Relaxed surfaces of Zn3MnSe4 (P-43m)

Miller indices refer to the conventional cell with roughly a = 5.7 Å. A slab's termination, or an adsorbate's site, needn't be the most stable one. Unless it was free, the lattice is the bulk crystal's, which may come from another functional.

A (110) slab (4 Mn, 16 Se and 12 Zn atoms), relaxed in r2SCAN+rVV10 with the first 16 atoms held:
32
Lattice="5.6929 0 0 0 8.051 0 0 0 28.4056" pbc="T T F"
Se 4.244 0 11.165
Zn 2.846 2.013 11.202
Se 4.244 4.025 11.238
Zn 2.846 6.038 11.202
Mn 0 0 13.215
Se 1.449 2.049 13.215
Zn 0 4.025 13.215
Se 1.449 6.002 13.215
Zn 2.846 2.013 15.227
Se 4.244 4.025 15.191
Zn 2.846 6.038 15.227
Se 4.244 0 15.264
Zn 0 0 17.24
Se 1.449 1.976 17.24
Mn 0 4.025 17.24
Se 1.449 6.075 17.24
Se 4.379 0 7.048
Se 4.265 4.025 6.971
Zn 3.237 1.996 7.678
Zn 3.237 6.055 7.678
Zn 5.651 0 9.118
Mn 5.613 4.025 9.087
Se 1.405 1.987 9.22
Se 1.405 6.064 9.22
Se 4.218 0 19.201
Zn 2.8 2.006 19.323
Se 4.22 4.025 19.27
Zn 2.8 6.045 19.323
Mn 0.384 0 20.831
Zn 0.405 4.025 20.755
Se 1.572 2.068 21.413
Se 1.572 5.983 21.413

A (100) slab (4 Mn, 16 Se and 12 Zn atoms), relaxed in r2SCAN+rVV10:
32
Lattice="8.051 0 0 0 8.051 0 0 0 25.6658" pbc="T T F"
Zn 2.013 2.013 8.415
Zn 6.038 6.038 8.415
Se 5.973 0.23 8.483
Se 6.104 3.795 8.483
Se 1.947 4.256 8.483
Se 2.078 7.821 8.483
Mn 0 0 9.936
Mn 4.025 4.025 9.936
Zn 4.025 0 10.001
Zn 0 4.025 10.001
Se 0.025 2.032 11.437
Se 4.001 1.994 11.437
Se 8.026 6.019 11.437
Se 4.05 6.057 11.437
Zn 6.038 2.013 12.8
Zn 2.013 6.038 12.8
Zn 2.013 2.013 12.866
Zn 6.038 6.038 12.866
Se 6.019 0.025 14.229
Se 6.057 4.001 14.229
Se 1.994 4.05 14.229
Se 2.032 8.026 14.229
Mn 0 0 15.73
Zn 4.025 0 15.665
Zn 0 4.025 15.665
Mn 4.025 4.025 15.73
Se 3.795 1.947 17.183
Se 0.23 2.078 17.183
Se 7.821 5.973 17.183
Se 4.256 6.104 17.183
Zn 6.038 2.013 17.25
Zn 2.013 6.038 17.25

A (331) slab (16 Mn, 64 Se and 48 Zn atoms), relaxed in r2SCAN+rVV10 with the first 64 atoms held:
128
Lattice="16.102 0 0 4.0255 17.5467 0 0 0 23.7783" pbc="T T F"
Mn 4.025 0.924 9.752
Zn 8.051 0.924 9.752
Mn 12.076 0.924 9.752
Zn 16.102 0.924 9.752
Zn 6.038 9.697 9.752
Zn 10.064 9.697 9.752
Zn 14.089 9.697 9.752
Zn 18.115 9.697 9.752
Se 8.051 8.328 10.037
Se 16.102 8.328 10.037
Se 4.025 8.345 10.108
Se 12.076 8.345 10.108
Se 6.002 17.06 10.084
Se 10.1 17.06 10.084
Se 14.053 17.06 10.084
Se 18.151 17.06 10.084
Zn 2.013 4.156 11.058
Zn 6.038 4.156 11.058
Zn 10.064 4.156 11.058
Zn 14.089 4.156 11.058
Zn 4.025 12.929 11.058
Mn 8.051 12.929 11.058
Zn 12.076 12.929 11.058
Mn 16.102 12.929 11.058
Se 8.051 2.787 11.343
Se 16.102 2.787 11.343
Se 4.025 2.804 11.414
Se 12.076 2.804 11.414
Se 6.002 11.519 11.391
Se 10.1 11.519 11.391
Se 14.053 11.519 11.391
Se 18.151 11.519 11.391
Zn 4.025 7.388 12.364
Mn 8.051 7.388 12.364
Zn 12.076 7.388 12.364
Mn 16.102 7.388 12.364
Zn 6.038 16.161 12.364
Zn 10.064 16.161 12.364
Zn 14.089 16.161 12.364
Zn 18.115 16.161 12.364
Se 4.025 14.793 12.649
Se 12.076 14.793 12.649
Se 2.049 5.978 12.697
Se 6.002 5.978 12.697
Se 10.1 5.978 12.697
Se 14.053 5.978 12.697
Se 8.051 14.81 12.72
Se 16.102 14.81 12.72
Zn 4.025 1.847 13.67
Mn 8.051 1.847 13.67
Zn 12.076 1.847 13.67
Mn 16.102 1.847 13.67
Zn 6.038 10.62 13.67
Zn 10.064 10.62 13.67
Zn 14.089 10.62 13.67
Zn 18.115 10.62 13.67
Se 2.049 0.437 14.003
Se 6.002 0.437 14.003
Se 10.1 0.437 14.003
Se 14.053 0.437 14.003
Se 4.025 9.252 13.955
Se 8.051 9.268 14.026
Se 12.076 9.252 13.955
Se 16.102 9.268 14.026
Se 4.026 1.685 7.34
Se 12.077 1.685 7.34
Se 8.053 1.611 7.386
Se 16.104 1.611 7.386
Se 6.098 10.284 7.35
Se 10.009 10.288 7.351
Se 14.149 10.284 7.35
Se 18.06 10.288 7.351
Zn 8.052 11.521 7.725
Zn 16.103 11.521 7.725
Zn 1.994 2.825 7.79
Zn 6.06 2.823 7.789
Zn 10.045 2.825 7.79
Zn 14.111 2.823 7.789
Mn 4.029 11.455 7.809
Mn 12.08 11.455 7.809
Se 8.05 13.808 8.542
Se 16.101 13.808 8.542
Se 4.025 13.802 8.632
Se 12.076 13.802 8.632
Se 2.054 5.066 8.657
Se 6.008 5.064 8.655
Se 10.105 5.066 8.657
Se 14.059 5.064 8.655
Zn 6.04 14.989 9.034
Zn 10.06 14.988 9.034
Zn 14.091 14.989 9.034
Zn 18.111 14.988 9.034
Zn 8.056 6.179 9.092
Zn 16.107 6.179 9.092
Mn 4.034 5.91 9.975
Mn 12.085 5.91 9.975
Zn 8.051 13.625 15.13
Zn 16.102 13.625 15.13
Mn 4.025 13.721 15.078
Mn 12.076 13.721 15.078
Zn 2.045 4.857 15.219
Zn 6.007 4.852 15.229
Zn 10.096 4.857 15.219
Zn 14.058 4.852 15.229
Se 8.053 3.615 15.339
Se 16.104 3.615 15.339
Se 6.05 12.321 15.33
Se 10.051 12.32 15.33
Se 14.101 12.321 15.33
Se 18.102 12.32 15.33
Se 4.024 3.517 15.386
Se 12.075 3.517 15.386
Zn 8.05 7.684 15.859
Zn 16.101 7.684 15.859
Mn 4.024 7.758 15.942
Mn 12.075 7.758 15.942
Zn 6.066 16.444 15.878
Zn 10.037 16.444 15.878
Zn 14.117 16.444 15.878
Zn 18.088 16.444 15.878
Se 1.964 6.751 16.745
Se 6.084 6.751 16.745
Se 10.015 6.751 16.745
Se 14.135 6.751 16.745
Se 8.052 15.497 16.72
Se 16.103 15.497 16.72
Se 4.026 15.635 16.738
Se 12.077 15.635 16.738

A (211) slab (6 Mn, 24 Se and 18 Zn atoms), relaxed in r2SCAN+rVV10 with the first 20 atoms held:
48
Lattice="8.051 0 0 0 9.8604 0 0 0 28.2457" pbc="T T F"
Se 1.976 0.837 11.809
Se 6.075 0.837 11.809
Zn 2.013 3.287 11.788
Zn 6.038 3.287 11.788
Se 4.025 4.123 12.908
Se 0 4.064 12.95
Mn 0 6.574 12.95
Zn 4.025 6.574 12.95
Zn 2.013 0 14.112
Zn 6.038 0 14.112
Se 2.049 7.41 14.133
Se 6.002 7.41 14.133
Se 0 0.837 15.232
Se 4.025 0.777 15.274
Zn 0 3.287 15.274
Mn 4.025 3.287 15.274
Zn 2.013 6.574 16.436
Zn 6.038 6.574 16.436
Se 1.976 4.123 16.457
Se 6.075 4.123 16.457
Se 5.838 7.314 6.967
Zn 5.993 9.501 7.714
Se 3.897 0.784 8.114
Se 0.113 0.576 8.187
Mn 8.021 2.904 8.746
Zn 4.14 2.959 8.856
Zn 6.009 6.678 9.164
Se 2.063 4.126 9.429
Se 6.052 4.19 9.506
Zn 2.019 6.468 10.008
Zn 0.012 0.043 10.54
Mn 4.009 0.075 10.511
Se 7.982 7.416 10.582
Se 4.089 7.399 10.658
Zn 4.21 0.077 17.589
Mn 7.875 0.096 17.612
Se 4.032 7.443 17.593
Se 8.044 7.401 17.606
Se 2.049 0.958 18.527
Zn 6.027 3.23 18.783
Zn 1.997 3.466 18.895
Se 5.977 0.783 19.009
Zn 0.361 6.176 19.635
Mn 3.622 6.281 19.754
Se 4.052 3.946 20.079
Se 7.992 3.945 20.093
Zn 1.93 9.17 20.062
Se 1.834 7.264 21.267

A (110) slab (8 Mn, 32 Se and 24 Zn atoms), relaxed in r2SCAN+rVV10:
64
Lattice="8.051 0 0 0 11.3858 0 0 0 30.4547" pbc="T T F"
Se 0 6.978 7.029
Se 4.025 7.131 6.986
Zn 1.979 8.042 7.695
Zn 6.072 8.042 7.695
Se 1.992 4.157 9.008
Se 6.059 4.157 9.008
Zn 0 5.52 9.045
Mn 4.025 5.598 9.036
Se 1.974 9.991 9.171
Se 6.077 9.991 9.171
Mn 4.025 11.274 9.631
Zn 0 11.17 9.785
Zn 2.025 3.078 11.101
Zn 6.026 3.078 11.101
Se 4.025 7.145 11.141
Se 0 7.162 11.062
Se 0 1.601 11.259
Se 4.025 1.607 11.331
Zn 2.017 8.516 11.265
Zn 6.034 8.516 11.265
Se 2.041 4.341 13.215
Se 6.01 4.341 13.215
Mn 0 5.8 13.161
Zn 4.025 5.778 13.17
Se 2.046 10.012 13.209
Se 6.005 10.012 13.209
Mn 0 0.091 13.272
Zn 4.025 0.086 13.264
Se 4.025 1.534 15.226
Zn 2.013 2.936 15.21
Zn 6.038 2.936 15.21
Se 0 7.227 15.229
Se 4.025 7.232 15.152
Zn 2.012 8.629 15.246
Zn 6.039 8.629 15.246
Se 0 1.539 15.303
Se 1.979 4.319 17.247
Se 6.072 4.319 17.247
Zn 0 5.779 17.191
Mn 4.025 5.784 17.183
Se 1.984 10.034 17.241
Se 6.067 10.034 17.241
Zn 0 0.085 17.286
Mn 4.025 0.107 17.295
Se 0 7.3 19.124
Zn 2.009 2.823 19.19
Zn 6.042 2.823 19.19
Se 4.025 7.294 19.196
Se 0 1.452 19.315
Se 4.025 1.469 19.394
Zn 2 8.771 19.354
Zn 6.051 8.771 19.354
Zn 4.025 5.477 20.67
Mn 0 5.581 20.824
Se 2.051 4.298 21.284
Se 6 4.298 21.284
Se 2.034 9.85 21.448
Se 6.017 9.85 21.448
Zn 4.025 11.212 21.41
Mn 0 11.29 21.419
Zn 2.046 2.349 22.76
Zn 6.005 2.349 22.76
Se 4.025 1.285 23.426
Se 0 1.437 23.469
